Relaxed structures: Ti4Ru

In Ti4Ru, every Ti atom was replaced by Sc or Zr. Each began in the structure of Ti4Ru, and the atoms and the lattice relaxed within its symmetry.

Ti4Ru (R-3m), relaxed in r2SCAN (VASP):
{"group": "R-3m", "cell": {"a": 4.463, "c": 13.874}, "sites": [["Ru", "3a", 0, 0, 0], ["Ti", "6c", 0, 0, 0.1817], ["Ti", "6c", 0, 0, 0.3974]]}

Ti4Ru (R-3m), relaxed in PBEsol (VASP):
{"group": "R-3m", "cell": {"a": 4.414, "c": 13.699}, "sites": [["Ru", "3a", 0, 0, 0], ["Ti", "6c", 0, 0, 0.1831], ["Ti", "6c", 0, 0, 0.3971]]}

Ti4Ru (R-3m), relaxed in BEEF-vdW (VASP):
{"group": "R-3m", "cell": {"a": 4.476, "c": 13.867}, "sites": [["Ru", "3a", 0, 0, 0], ["Ti", "6c", 0, 0, 0.1832], ["Ti", "6c", 0, 0, 0.3974]]}

Ti4Ru (R-3m), relaxed in SCAN (VASP):
{"group": "R-3m", "cell": {"a": 4.437, "c": 13.841}, "sites": [["Ru", "3a", 0, 0, 0], ["Ti", "6c", 0, 0, 0.1814], ["Ti", "6c", 0, 0, 0.3972]]}

Sc4Ru (R-3m), relaxed in PBEsol (VASP):
{"group": "R-3m", "cell": {"a": 4.861, "c": 14.717}, "sites": [["Ru", "3a", 0, 0, 0], ["Sc", "6c", 0, 0, 0.1708], ["Sc", "6c", 0, 0, 0.3847]]}

Zr4Ru (R-3m), relaxed in PBEsol (VASP):
{"group": "R-3m", "cell": {"a": 4.805, "c": 14.833}, "sites": [["Ru", "3a", 0, 0, 0], ["Zr", "6c", 0, 0, 0.181], ["Zr", "6c", 0, 0, 0.3935]]}

Zr4Ru (R-3m), relaxed in BEEF-vdW (VASP):
{"group": "R-3m", "cell": {"a": 4.88, "c": 15.049}, "sites": [["Ru", "3a", 0, 0, 0], ["Zr", "6c", 0, 0, 0.1806], ["Zr", "6c", 0, 0, 0.3939]]}

Zr4Ru (R-3m), relaxed in SCAN (VASP):
{"group": "R-3m", "cell": {"a": 4.836, "c": 15.051}, "sites": [["Ru", "3a", 0, 0, 0], ["Zr", "6c", 0, 0, 0.1789], ["Zr", "6c", 0, 0, 0.3934]]}

Zr4Ru (R-3m), held on the lattice of Ti4Ru, relaxed in r2SCAN (VASP):
{"group": "R-3m", "cell": {"a": 4.462, "c": 13.877}, "sites": [["Ru", "3a", 0, 0, 0], ["Zr", "6c", 0, 0, 0.1886], ["Zr", "6c", 0, 0, 0.3938]]}

Zr4Ru (R-3m), held on the lattice of Ti4Ru, relaxed in PBEsol (VASP):
{"group": "R-3m", "cell": {"a": 4.414, "c": 13.699}, "sites": [["Ru", "3a", 0, 0, 0], ["Zr", "6c", 0, 0, 0.1921], ["Zr", "6c", 0, 0, 0.3945]]}
